Relaxed point defects in GeSnO4 (Cmmm)

Each is one defect in a periodic cell, named by the atoms that it adds and removes. Nearby atoms may have rearranged, and its site needn't be the most stable one. Unless it was free, the lattice is the bulk crystal's, which may come from another functional.

One O vacancy (Ge13O51Sn13, charge +2), loosely relaxed in r2SCAN:
77
Lattice="-6.4284 6.5444 3.0432 3.2142 3.2722 9.1296 3.2142 9.8166 0" pbc="T T T"
Sn 0.001 3.537 1.514
O 0.032 5.489 1.537
O 0.009 7.82 1.54
O 3.212 8.802 1.522
Sn 0.002 9.859 1.522
O -0.044 11.906 1.532
O 1.306 3.143 2.987
O -1.315 3.186 2.998
O -1.883 6.556 3.038
O 1.888 6.64 3.049
Ge -3.2 9.781 3.046
O 1.401 9.908 3.034
Ge -0.006 13.097 3.041
O -4.611 6.61 3.052
Ge -0.002 6.636 3.085
O -5.116 9.688 3.086
O -1.316 9.843 3.056
O -1.889 13.156 3.052
Ge 3.217 9.637 3.255
O 0.017 5.346 4.533
O -3.175 8.595 4.55
O 0.013 14.298 4.548
Sn -0.005 3.234 4.554
Sn -3.214 6.531 4.56
O 0.007 7.777 4.59
Sn 0.019 9.852 4.574
O -3.273 11.012 4.55
O 3.222 10.963 4.621
O -0.003 11.91 4.562
Sn -3.218 13.101 4.569
O 3.214 8.527 4.678
Ge -3.205 9.78 6.042
O 1.335 3.248 6.064
O -1.882 6.532 6.083
Ge 0.003 6.535 6.094
O 1.879 6.51 6.099
O -1.334 9.837 6.08
O 1.354 9.809 6.105
O -1.886 13.143 6.079
Ge 0.005 13.094 6.087
O 1.88 13.097 6.076
O -1.391 16.421 6.071
Ge 3.224 9.803 6.173
O 3.207 4.413 7.546
O -3.26 10.979 7.546
O 0.007 5.352 7.612
Sn 3.212 6.502 7.621
O 0.027 7.737 7.623
O -3.216 8.594 7.566
Sn 0.002 9.807 7.608
O 3.23 11.054 7.625
O -0.005 11.886 7.597
Sn -3.209 13.01 7.621
Sn 3.219 13.127 7.601
O -0.015 14.288 7.604
Sn -0.003 16.352 7.607
O 3.236 8.609 7.68
Ge -3.22 9.788 9.047
Ge -0.011 6.548 9.133
O -1.347 9.806 9.114
O 1.343 9.841 9.136
Ge 3.212 9.914 9.135
O 5.102 9.91 9.14
O -1.875 13.034 9.144
Ge 0.002 13.063 9.118
O 1.886 13.105 9.124
O 4.609 13.177 9.141
O -1.339 16.317 9.138
O 1.336 16.344 9.127
O 1.896 6.447 9.177
O -0.003 18.338 10.54
Sn -0.011 9.832 10.646
Sn 0.004 16.272 10.648
O 0.031 7.76 10.656
O 0.018 11.88 10.654
O -0.032 14.247 10.674
Ge -0.004 19.45 11.96

One O vacancy (Ge13O51Sn13, charge +1, atomic moments summing to 0.7 μB), loosely relaxed in r2SCAN:
77
Lattice="-6.4284 6.5444 3.0432 3.2142 3.2722 9.1296 3.2142 9.8166 0" pbc="T T T"
Sn 0.003 3.42 1.52
O 0.025 5.413 1.533
O 0.005 7.788 1.535
O 3.214 8.736 1.523
Sn -0.004 9.842 1.521
O -0.041 11.9 1.528
O -1.332 3.2 3.025
O 1.328 3.167 3.017
O -1.873 6.546 3.038
O -4.578 6.603 3.049
O 1.882 6.61 3.05
Ge -3.203 9.795 3.043
O 1.369 9.889 3.037
O -1.886 13.139 3.048
Ge -0.009 13.092 3.043
Ge 0.001 6.596 3.07
O -5.098 9.719 3.057
O -1.327 9.838 3.052
Ge 3.216 9.708 3.199
O 0.015 5.34 4.543
Sn -0.003 3.243 4.559
Sn -3.207 6.538 4.562
O 0.003 7.763 4.576
O -3.174 8.606 4.552
O 3.216 8.564 4.634
Sn 0.012 9.839 4.572
O -3.259 11.021 4.553
O 3.218 10.984 4.63
O -0.01 11.901 4.569
Sn -3.219 13.107 4.569
O 0.008 14.297 4.554
O 1.337 3.251 6.072
O -1.874 6.536 6.084
Ge 0.005 6.538 6.091
O 1.878 6.529 6.091
Ge -3.203 9.794 6.052
O -1.333 9.836 6.083
O 1.348 9.804 6.101
O -1.881 13.13 6.083
Ge 0.002 13.092 6.088
O 1.875 13.097 6.082
O -1.363 16.422 6.075
Ge 3.22 9.809 6.154
O 3.208 4.437 7.54
O 0 5.349 7.606
Sn 3.213 6.513 7.613
O 0.019 7.741 7.617
O -3.203 8.603 7.582
Sn 0.003 9.809 7.609
O -3.247 10.996 7.56
O 3.223 11.037 7.631
O -0.004 11.885 7.601
Sn -3.21 13.038 7.615
Sn 3.214 13.114 7.602
O -0.011 14.291 7.605
Sn -0.001 16.357 7.606
O 3.231 8.607 7.658
Ge -0.011 6.546 9.131
Ge -3.217 9.8 9.065
O -1.341 9.81 9.119
O 1.344 9.826 9.134
Ge 3.213 9.871 9.141
O 5.094 9.881 9.137
O -1.874 13.056 9.135
Ge 0 13.071 9.121
O 1.877 13.102 9.125
O 4.579 13.162 9.136
O -1.338 16.333 9.138
O 1.335 16.355 9.128
O 1.882 6.466 9.152
Sn -0.003 9.827 10.647
O 0.021 11.883 10.649
O 0 18.377 10.586
O 0.024 7.756 10.654
O -0.021 14.264 10.665
Sn 0.001 16.301 10.651
Ge -0.001 19.524 12.019

One Ge vacancy (Ge12O52Sn13, charge -4), loosely relaxed in r2SCAN:
77
Lattice="-6.4284 6.5444 3.0432 3.2142 3.2722 9.1296 3.2142 9.8166 0" pbc="T T T"
Sn -0.003 3.208 1.532
O 0.001 5.301 1.506
O 0.014 7.712 1.534
Sn 0.084 9.804 1.485
O 0.019 11.895 1.55
O -0.023 1.296 1.809
O -1.851 6.53 3.042
Ge -0.014 6.506 3.041
O -4.526 6.554 3.05
O -5.091 9.84 3.042
Ge -3.215 9.845 3.028
O -1.334 9.818 2.999
Ge 3.212 9.81 3.023
O -1.879 13.077 3.05
Ge -0.015 13.113 3.046
O -1.368 3.395 3.066
O 1.342 3.377 3.059
O 1.848 6.444 3.068
O 1.301 9.803 3.093
Sn -3.292 6.561 4.537
O -3.189 11.056 4.541
Sn -0.024 3.239 4.56
O -0.012 5.329 4.589
Sn 3.215 6.544 4.564
O -0.019 7.745 4.558
O 3.191 8.604 4.601
O -3.198 8.66 4.566
Sn -0.032 9.81 4.555
O 3.204 11 4.627
O 0.024 11.884 4.564
Sn -3.222 13.158 4.583
O -0.016 14.281 4.598
O -3.214 15.072 4.833
O 1.309 3.265 6.033
Ge -0.01 6.544 6.072
O -1.886 6.553 6.05
O 1.855 6.643 6.063
O -1.326 9.835 6.087
O 1.327 9.799 6.084
Ge 3.22 9.777 6.095
Ge -3.22 9.856 6.076
O -1.854 12.989 6.108
Ge 0.011 13.088 6.099
O 1.887 13.08 6.121
O -1.309 16.369 6.138
O 3.216 4.561 7.338
O -3.203 8.632 7.544
O 0.016 5.352 7.573
Sn 3.222 6.475 7.587
O -0.023 7.749 7.607
O 3.19 8.577 7.63
Sn 0.033 9.822 7.616
O -3.191 11.029 7.57
O 3.199 10.974 7.604
O 0.02 11.888 7.613
Sn 3.293 13.072 7.634
O 0.013 14.304 7.582
Sn 0.025 16.394 7.611
Ge 0.016 6.52 9.126
O 1.88 6.556 9.121
Ge -3.211 9.822 9.147
O -1.3 9.828 9.077
Ge 3.216 9.788 9.143
O 5.091 9.793 9.129
Ge 0.014 13.127 9.129
O 1.851 13.103 9.128
O 4.527 13.08 9.121
O -1.848 13.19 9.103
O 1.369 16.239 9.106
O -1.341 16.255 9.113
O 1.334 9.815 9.172
O 0.021 18.337 10.362
O -0.019 7.738 10.622
O -0.013 11.922 10.637
Sn 0.004 16.425 10.64
Sn -0.083 9.829 10.685
O 0 14.332 10.664

One Ge vacancy (Ge12O52Sn13, charge -3, atomic moments summing to 0.8 μB), loosely relaxed in r2SCAN:
77
Lattice="-6.4284 6.5444 3.0432 3.2142 3.2722 9.1296 3.2142 9.8166 0" pbc="T T T"
Sn -0.008 3.228 1.529
O 0.004 5.311 1.51
O 0.012 7.72 1.534
Sn 0.062 9.808 1.49
O 0.015 11.895 1.546
O 0.001 1.284 1.795
O -4.539 6.548 3.036
O -1.851 6.532 3.045
Ge -0.01 6.515 3.045
O -5.093 9.827 3.043
Ge -3.215 9.835 3.026
O -1.334 9.819 3.008
Ge -0.013 13.109 3.045
O 1.339 3.349 3.053
O -1.364 3.373 3.061
O 1.853 6.463 3.065
O 1.31 9.806 3.084
Ge 3.211 9.814 3.056
O -1.88 13.085 3.051
Sn -3.287 6.556 4.532
O -3.198 11.045 4.54
Sn -0.025 3.249 4.561
O -0.007 5.332 4.586
Sn 3.215 6.544 4.564
O -0.011 7.745 4.561
O -3.201 8.648 4.56
O 3.199 8.607 4.609
Sn -0.024 9.812 4.558
O 3.205 11.007 4.628
O 0.021 11.885 4.564
Sn -3.225 13.137 4.58
O -0.011 14.283 4.591
O -3.197 15.083 4.826
O 1.317 3.268 6.039
O -1.888 6.551 6.05
Ge -0.011 6.544 6.075
O 1.86 6.621 6.069
Ge -3.218 9.844 6.067
O -1.328 9.831 6.084
O 1.329 9.802 6.087
Ge 3.219 9.788 6.104
O -1.859 13.013 6.101
Ge 0.012 13.089 6.096
O 1.889 13.082 6.122
O -1.316 16.365 6.132
O 3.197 4.551 7.343
O -3.204 8.626 7.543
O 0.012 5.35 7.58
Sn 3.225 6.495 7.59
O -0.021 7.748 7.607
O 3.198 8.587 7.631
Sn 0.024 9.821 7.613
O -3.198 11.026 7.562
O 3.203 10.985 7.611
O 0.012 11.888 7.61
Sn 3.289 13.076 7.639
O 0.008 14.301 7.585
Sn 0.025 16.384 7.61
Ge 0.014 6.524 9.126
O 1.881 6.548 9.12
Ge -3.211 9.819 9.116
O -1.31 9.826 9.087
Ge 3.216 9.797 9.144
O 5.094 9.806 9.128
Ge 0.012 13.118 9.126
O 1.852 13.101 9.126
O 4.541 13.085 9.136
O -1.852 13.17 9.106
O -1.338 16.283 9.118
O 1.365 16.26 9.11
O 1.334 9.814 9.163
O -0.003 18.348 10.375
O -0.014 7.738 10.625
O -0.011 11.913 10.637
Sn 0.009 16.405 10.642
Sn -0.061 9.825 10.681
O -0.003 14.321 10.661

One Sn vacancy (Ge13O52Sn12, charge -4), loosely relaxed in r2SCAN:
77
Lattice="-6.4284 6.5444 3.0432 3.2142 3.2722 9.1296 3.2142 9.8166 0" pbc="T T T"
O -0.113 1.219 1.51
Sn 0.023 3.256 1.518
O 0.064 5.325 1.487
O 0.06 7.766 1.49
O 3.111 8.61 1.507
Sn 0.041 9.829 1.525
O -0.006 11.893 1.526
O -1.333 3.269 3.029
Ge -6.389 6.546 3.037
O 1.865 6.549 3.017
O -5.097 9.828 3.02
O -1.307 9.83 3.031
Ge 3.24 9.824 3.032
O -1.904 13.074 2.989
O 1.331 3.28 3.054
O -1.782 6.532 3.09
Ge -0.028 6.541 3.053
O -4.637 6.559 3.087
Ge -3.197 9.778 3.088
O 1.347 9.816 3.065
Ge -0.016 13.132 3.093
Sn -3.217 13.128 4.53
Sn -0.025 3.293 4.564
O 0.112 5.328 4.575
Sn 3.17 6.537 4.556
O 0.101 7.755 4.575
O 3.152 8.6 4.596
O -3.194 8.692 4.562
Sn 0.001 9.781 4.597
O 3.148 11.039 4.596
O -3.21 11.092 4.552
O -0.006 11.817 4.574
O -0.022 14.217 4.565
O -1.793 6.538 6.039
Ge -3.199 9.777 6.033
Ge -0.019 13.131 6.04
O -1.434 16.374 6.038
O 1.336 3.251 6.069
Ge -0.041 6.546 6.09
O 1.864 6.554 6.103
O -1.311 9.835 6.139
O 1.336 9.815 6.141
Ge 3.217 9.819 6.075
O -1.909 13.079 6.095
O 1.882 13.081 6.107
Sn -0.006 16.361 7.361
O 3.153 4.487 7.566
O 0.057 5.334 7.645
Sn 3.199 6.542 7.607
O -3.197 8.625 7.59
O 3.215 8.617 7.607
O -3.21 11.017 7.6
O 3.211 11.02 7.607
O 0.002 11.893 7.622
Sn 3.228 13.095 7.608
O -0.007 14.28 7.595
O 0.046 7.766 7.658
Sn 0.008 9.828 7.695
O -1.339 16.352 9.044
O 1.32 16.35 9.049
Ge -0.021 6.559 9.145
O 1.876 6.568 9.144
Ge -3.196 9.806 9.111
Ge 3.21 9.818 9.14
O 5.09 9.823 9.072
O -1.892 13.089 9.121
Ge -0.002 13.09 9.128
O 1.888 13.093 9.135
O 4.562 13.085 9.109
O -1.323 9.83 9.208
O 1.338 9.83 9.213
O -0.004 14.289 10.634
Sn -0.009 16.353 10.563
O -0.048 18.416 10.598
O -0.019 7.74 10.666
O 0.005 11.902 10.662
Sn 0.004 9.82 10.894

One Sn vacancy (Ge13O52Sn12, charge -3, atomic moments summing to 0.8 μB), loosely relaxed in r2SCAN:
77
Lattice="-6.4284 6.5444 3.0432 3.2142 3.2722 9.1296 3.2142 9.8166 0" pbc="T T T"
O -0.104 1.221 1.513
Sn 0.006 3.263 1.52
O 0.048 5.33 1.498
O 0.047 7.763 1.498
O 3.116 8.609 1.51
Sn 0.031 9.827 1.531
O -0.011 11.892 1.522
O -1.339 3.276 3.042
O 1.337 3.273 3.042
Ge -6.403 6.546 3.041
O 1.868 6.544 3.021
O -5.096 9.825 3.033
O -1.315 9.826 3.046
Ge 3.234 9.822 3.031
O -1.901 13.079 3.003
O -1.793 6.537 3.109
Ge -0.021 6.543 3.053
O -4.632 6.552 3.106
Ge -3.201 9.791 3.074
O 1.344 9.821 3.063
Ge -0.018 13.12 3.078
Sn -3.229 13.118 4.532
Sn -0.007 3.285 4.563
O 0.102 5.327 4.571
Sn 3.181 6.538 4.551
O 0.096 7.756 4.573
O 3.166 8.603 4.586
O -3.199 8.665 4.563
Sn 0.013 9.791 4.595
O 3.164 11.035 4.585
O -3.21 11.073 4.555
O -0.005 11.837 4.572
O -0.016 14.241 4.564
O -1.799 6.542 6.019
Ge -3.198 9.79 6.049
O -1.423 16.371 6.018
O 1.343 3.252 6.072
Ge -0.029 6.546 6.086
O 1.872 6.551 6.1
O -1.314 9.83 6.125
O 1.34 9.819 6.137
Ge 3.222 9.819 6.075
O -1.9 13.083 6.081
Ge -0.014 13.118 6.053
O 1.88 13.084 6.094
Sn -0.004 16.361 7.372
O 3.168 4.486 7.579
O 0.043 5.335 7.634
Sn 3.202 6.544 7.611
O 0.034 7.762 7.645
O -3.196 8.623 7.587
O 3.215 8.617 7.607
O -3.205 11.017 7.604
O 3.211 11.02 7.607
O 0 11.891 7.621
Sn 3.225 13.093 7.602
O -0.006 14.283 7.588
Sn 0.008 9.826 7.688
O -1.334 16.354 9.044
Ge -0.024 6.558 9.139
O 1.869 6.568 9.14
Ge -3.192 9.807 9.118
Ge 3.205 9.819 9.139
O 5.087 9.818 9.076
O -1.888 13.09 9.122
Ge -0.001 13.09 9.128
O 1.885 13.091 9.134
O 4.554 13.087 9.113
O 1.318 16.353 9.05
O -1.321 9.828 9.207
O 1.333 9.828 9.212
O -0.002 14.29 10.634
Sn -0.01 16.355 10.571
O -0.037 18.419 10.611
O -0.02 7.742 10.67
O 0.004 11.899 10.668
Sn 0.002 9.82 10.883

One interstitial O atom (Ge13O53Sn13, charge -2), loosely relaxed in r2SCAN:
79
Lattice="-6.4284 6.5444 3.0432 3.2142 3.2722 9.1296 3.2142 9.8166 0" pbc="T T T"
O -0.017 1.185 1.378
Sn -0.071 9.779 1.464
O 0.051 11.866 1.548
Sn -0.024 3.227 1.565
O 0.056 5.31 1.585
O -0.1 7.695 1.571
O 1.263 9.465 2.916
Ge 3.138 9.827 2.946
O 1.368 3.291 3.047
O -1.371 3.601 3.029
O -4.556 6.495 3.049
Ge 0.02 13.114 3.046
O -1.909 6.547 3.065
Ge -0.021 6.543 3.11
O 1.88 6.583 3.074
O -5.078 9.836 3.079
Ge -3.198 9.806 3.054
O -1.33 9.817 3.063
O -1.869 13.079 3.061
O 2.6 11.216 3.863
Sn 0.11 9.83 4.531
O -3.174 15.144 4.52
Sn 0.02 3.177 4.576
O -0.032 5.35 4.579
Sn -3.231 6.543 4.592
Sn 3.222 6.644 4.59
O -0.017 7.746 4.62
O -3.216 8.614 4.569
O 3.218 8.75 4.597
O -3.187 11.023 4.571
O -0.009 11.902 4.558
Sn -3.212 13.079 4.588
O -0.068 14.306 4.591
O 3.884 11.518 5.859
O -1.291 9.802 6.049
O 1.43 3.857 6.07
O -1.913 6.547 6.124
Ge -0.008 6.495 6.115
O 1.892 6.613 6.11
Ge -3.177 9.845 6.078
O 1.383 9.879 6.112
O -1.879 13.129 6.103
Ge 0.009 13.105 6.095
O 1.855 13.182 6.087
O -1.385 16.442 6.101
Ge 3.266 9.866 6.246
O -3.099 11.085 7.538
Sn 3.315 12.944 7.496
O -0.012 5.327 7.64
Sn 3.226 6.543 7.639
O -0.016 7.737 7.604
O -3.233 8.651 7.621
Sn 0.004 9.804 7.611
O 0.001 11.881 7.612
O -0.037 14.293 7.598
Sn -0.053 16.374 7.638
O 3.21 8.587 7.683
O 3.055 10.951 7.93
Ge -0.009 6.521 9.121
O 1.872 6.566 9.148
O -1.358 9.825 9.12
Ge -3.231 9.912 9.087
Ge 0.015 13.104 9.122
O 1.879 13.137 9.055
O 4.547 13.061 9.097
O 1.328 16.353 9.134
O 1.282 9.656 9.179
O 5.101 9.804 9.164
O -1.864 13.094 9.15
O -1.282 16.033 9.208
Ge 3.183 9.742 9.256
O -0.094 7.727 10.635
O 0.018 11.874 10.646
O -0.075 18.442 10.594
Sn -0.035 9.797 10.662
O -3.099 11.041 10.674
O 0.056 14.264 10.685
Sn 0.022 16.35 10.682
Ge -3.221 9.805 12.117

One interstitial O atom (Ge13O53Sn13, charge -1, atomic moments summing to 0.9 μB), loosely relaxed in r2SCAN:
79
Lattice="-6.4284 6.5444 3.0432 3.2142 3.2722 9.1296 3.2142 9.8166 0" pbc="T T T"
O -0.02 1.192 1.409
O -0.07 7.724 1.54
Sn -0.067 9.804 1.501
Sn -0.013 3.255 1.551
O 0.037 5.34 1.557
O 0.035 11.888 1.562
O 1.268 9.493 2.944
Ge 3.151 9.793 2.944
O -1.363 3.591 3.029
O -4.55 6.512 3.047
O 1.353 3.279 3.057
Ge -0.018 6.549 3.086
O -1.895 6.556 3.07
O 1.869 6.577 3.073
O -5.084 9.836 3.071
Ge -3.204 9.809 3.066
O -1.335 9.812 3.082
O -1.854 13.097 3.085
Ge 0.02 13.129 3.061
O 2.54 11.22 3.866
O -3.183 15.138 4.519
Sn 0.007 3.254 4.577
O -0.017 5.361 4.596
Sn -3.23 6.55 4.596
Sn 3.206 6.612 4.592
O -0.021 7.752 4.616
O -3.223 8.616 4.584
O 3.21 8.71 4.585
Sn 0.087 9.832 4.552
O -3.202 11.019 4.587
O -0.006 11.906 4.567
Sn -3.215 13.072 4.596
O -0.033 14.308 4.613
O 3.91 11.223 5.31
O 1.375 3.609 6.114
Ge -0.025 6.54 6.115
O -1.92 6.553 6.138
O 1.878 6.582 6.115
Ge -3.187 9.835 6.094
O -1.301 9.822 6.068
O 1.389 9.881 6.113
O -1.885 13.118 6.115
Ge 0.002 13.1 6.109
O 1.878 13.085 6.101
O -1.395 16.423 6.099
Ge 3.276 9.797 6.221
O -0.017 5.354 7.641
Sn 3.211 6.541 7.643
O -0.003 7.757 7.615
O -3.194 8.646 7.631
Sn 0.002 9.821 7.614
O -3.161 11.063 7.584
O -0.012 11.894 7.624
Sn 3.249 13.07 7.593
O -0.009 14.296 7.607
O 3.179 8.597 7.686
Sn -0.085 16.384 7.652
O 3.241 11.004 7.755
Ge -0.013 6.552 9.138
O -1.342 9.835 9.134
O 1.321 9.786 9.149
Ge -3.215 9.877 9.113
Ge -0.009 13.111 9.142
O 1.862 13.106 9.098
O 4.541 13.09 9.134
O 1.332 16.364 9.134
O 1.864 6.562 9.153
Ge 3.214 9.803 9.206
O 5.111 9.796 9.164
O -1.881 13.116 9.157
O -1.267 16.02 9.256
O -0.071 7.754 10.64
O -0.058 18.434 10.614
Sn -0.005 9.819 10.661
O -3.149 11.033 10.665
O -0.002 11.885 10.661
O 0.069 14.266 10.701
Sn 0.055 16.348 10.702
Ge -3.219 9.813 12.131

One interstitial Ge atom (Ge14O52Sn13, charge +4), loosely relaxed in r2SCAN:
79
Lattice="-6.4284 6.5444 3.0432 3.2142 3.2722 9.1296 3.2142 9.8166 0" pbc="T T T"
O -0.108 7.742 1.44
Sn -0.033 9.819 1.408
O 0.07 5.339 1.53
O -0.006 11.891 1.481
O -0.043 1.248 1.592
Sn 0.033 3.288 1.588
Ge -0.029 6.553 3.041
O 1.821 6.651 3.027
O 1.286 9.764 2.999
O -1.38 9.855 2.954
Ge 0.019 13.069 3.039
O 1.33 3.245 3.13
O -1.34 3.327 3.084
O -1.875 6.449 3.055
O -4.507 6.577 3.095
O -5.099 9.705 3.075
Ge -3.238 9.757 3.072
Ge 3.142 9.845 3.062
O -1.875 13.002 3.087
Ge -6.311 6.668 3.174
Sn 3.167 6.574 4.541
Sn -0.087 9.798 4.495
O -3.32 11.045 4.518
O 0.047 11.849 4.531
Sn -3.305 13.143 4.528
O 0.034 5.36 4.611
Sn -3.163 6.495 4.616
O -0.132 7.743 4.56
O -3.156 8.593 4.605
O 3.283 8.626 4.565
O 3.143 11.023 4.639
O -0.075 14.259 4.556
O -3.172 15.195 4.581
Sn -0.043 3.302 4.673
O 1.234 9.666 6.029
Ge -3.239 9.882 6.047
O -1.375 9.925 6.048
Ge -0.134 12.984 5.982
O -1.948 13.079 6.049
O 1.426 3.253 6.089
Ge 0.048 6.625 6.059
O 1.883 6.615 6.1
Ge 3.047 9.699 6.069
O -1.385 16.438 6.066
O 1.771 13.234 6.197
O -1.879 6.284 6.256
O 0.134 5.342 7.62
Sn 3.218 6.508 7.633
O -0.064 7.746 7.608
O 3.233 8.562 7.607
O -3.099 8.714 7.6
Sn -0.047 9.821 7.572
O 2.845 10.914 7.597
O -3.24 11.088 7.568
Sn 4.536 11.835 7.624
O -0.06 11.903 7.578
O -0.07 14.372 7.634
Ge 1.766 14.385 7.593
Sn -0.225 16.589 7.639
O 5.032 10.049 8.974
O 1.773 13.24 9.013
O 1.339 16.109 8.962
Ge 0.087 6.614 9.148
O 1.258 9.654 9.125
O -1.314 9.894 9.133
Ge -3.118 9.978 9.052
O -1.926 13.035 9.111
O 4.647 13.091 9.128
O 1.909 6.607 9.171
Ge 3.082 9.689 9.154
Ge -0.112 12.936 9.186
O -1.406 16.585 9.29
O -0.126 7.723 10.65
Sn 0.19 16.147 10.629
O 0.111 18.357 10.61
Sn -0.009 9.777 10.677
O -3.178 10.991 10.677
O 0.028 11.823 10.661
O -0.139 14.195 10.65

One interstitial Ge atom (Ge14O52Sn13, charge +2), loosely relaxed in r2SCAN:
79
Lattice="-6.4284 6.5444 3.0432 3.2142 3.2722 9.1296 3.2142 9.8166 0" pbc="T T T"
O 0.02 1.22 1.5
Sn -0.001 3.3 1.519
O -0.021 5.381 1.54
Sn 0.047 9.856 1.535
O 0.028 7.787 1.551
O 0.018 11.934 1.552
O -1.349 3.413 3.013
O 1.323 3.39 3.038
O 1.869 6.481 3.041
O -4.569 6.585 3.002
Ge 0.01 6.609 3.048
Ge -3.233 9.831 3.034
O -1.379 9.849 2.983
Ge 3.205 9.849 2.983
Ge 0.017 13.133 3.05
O -1.861 6.562 3.081
O -5.081 9.733 3.069
O 1.32 9.879 3.088
O -1.837 13.115 3.1
O 3.161 8.486 4.332
O 3.278 11.207 4.337
Sn -0.059 3.452 4.521
O -0.006 7.831 4.548
Sn -0.155 9.906 4.536
O -3.234 11.03 4.531
Sn -3.262 13.107 4.548
O -3.244 15.177 4.534
O 0.131 5.448 4.648
Sn -3.271 6.573 4.551
O -3.214 8.628 4.566
O 0.06 11.932 4.561
O 0.026 14.327 4.578
O -1.847 6.572 6.022
O -1.86 13.016 6.028
O 1.235 2.875 6.091
Ge -0.013 6.698 6.077
O 1.976 6.997 6.077
Ge 2.644 8.883 6.079
Ge -3.276 9.814 6.058
O 1.101 9.8 6.084
O -1.442 9.921 6.112
Ge 3.785 10.808 6.09
Ge -0.002 13.117 6.073
O 1.895 13.087 6.099
O -1.331 16.345 6.107
O 3.08 4.426 7.52
O 0.138 5.446 7.505
Sn -3.157 12.964 7.537
Sn 3.271 6.42 7.648
O -0.013 7.818 7.621
O -3.203 8.601 7.59
O -0.012 11.932 7.623
O 0.01 14.303 7.59
Sn 0.118 16.345 7.557
Sn -0.118 9.889 7.654
O -3.354 10.971 7.706
Sn 3.155 13.269 7.676
O 3.151 8.484 7.831
O 3.263 11.204 7.838
O 1.889 6.486 9.13
Ge -3.201 9.721 9.135
O 5.106 9.815 9.082
O 1.329 9.888 9.106
O -1.898 13.148 9.114
Ge -0.001 13.119 9.139
Ge 6.418 13.081 9.122
O 4.558 13.21 9.128
O 1.44 16.315 9.1
O -1.1 16.438 9.129
Ge 0.058 6.604 9.153
O -1.368 9.847 9.19
Ge 3.221 9.844 9.187
O 1.858 13.222 9.186
O -0.003 7.791 10.645
O -0.027 11.908 10.634
Sn 0.055 9.846 10.662
O -0.063 14.304 10.653
Sn 0.153 16.329 10.677
O 0.006 18.405 10.664

One interstitial Ge atom (Ge14O52Sn13, charge +3, atomic moments summing to 0.8 μB), loosely relaxed in r2SCAN:
79
Lattice="-6.4284 6.5444 3.0432 3.2142 3.2722 9.1296 3.2142 9.8166 0" pbc="T T T"
O -0.002 1.219 1.498
Sn -0.002 3.301 1.518
O -0.001 5.383 1.542
O 0.026 7.791 1.542
Sn 0.051 9.862 1.539
O 0.022 11.937 1.536
O -1.355 3.397 3.007
O -4.577 6.578 2.998
Ge 0.015 6.626 3.049
Ge -3.224 9.829 3.04
Ge 3.201 9.848 2.978
O -1.371 9.858 2.989
Ge 0.008 13.135 3.044
O 1.313 3.343 3.053
O 1.879 6.522 3.053
O -1.853 6.569 3.086
O -5.075 9.75 3.076
O 1.331 9.861 3.095
O -1.844 13.105 3.094
O 3.211 8.51 4.4
O 3.227 11.182 4.407
Sn -0.08 3.479 4.517
Sn -3.28 6.574 4.546
Sn -0.145 9.918 4.542
O -3.238 11.027 4.548
Sn -3.266 13.102 4.543
O -3.243 15.172 4.541
O 0.131 5.465 4.644
O 0.009 7.848 4.567
O -3.21 8.626 4.568
O 0.061 11.938 4.562
O 0.023 14.331 4.572
O -1.866 6.57 6.025
O -1.86 13.036 6.022
O 1.239 2.913 6.09
Ge -0.041 6.7 6.077
O 1.975 6.962 6.079
Ge 2.58 8.786 6.078
Ge -3.273 9.8 6.062
O -1.423 9.902 6.117
O 1.179 9.865 6.082
Ge 3.847 10.906 6.092
Ge -0.003 13.125 6.069
O 1.893 13.114 6.099
O -1.348 16.367 6.109
O 3.082 4.409 7.525
O 0.127 5.464 7.516
Sn -3.138 12.94 7.534
O 0 7.834 7.606
O -3.216 8.585 7.607
Sn -0.098 9.9 7.649
O -0.007 11.935 7.616
O 0.006 14.3 7.596
Sn 0.097 16.335 7.562
Sn 3.293 6.395 7.654
O -3.343 10.954 7.695
Sn 3.137 13.294 7.678
O 3.2 8.509 7.762
O 3.216 11.181 7.77
O 1.898 6.532 9.115
Ge 0.056 6.617 9.149
Ge -3.175 9.719 9.135
O 5.095 9.83 9.075
O 1.345 9.868 9.104
O -1.895 13.121 9.114
Ge 0.001 13.111 9.143
Ge 6.412 13.066 9.121
O 4.547 13.169 9.115
O 1.419 16.333 9.096
O -1.18 16.37 9.13
O -1.349 9.849 9.187
Ge 3.224 9.843 9.191
O 1.858 13.199 9.19
O -0.007 7.792 10.644
O -0.024 11.905 10.64
O -0.01 18.387 10.646
Sn 0.064 9.846 10.668
O -0.063 14.297 10.651
Sn 0.143 16.317 10.672
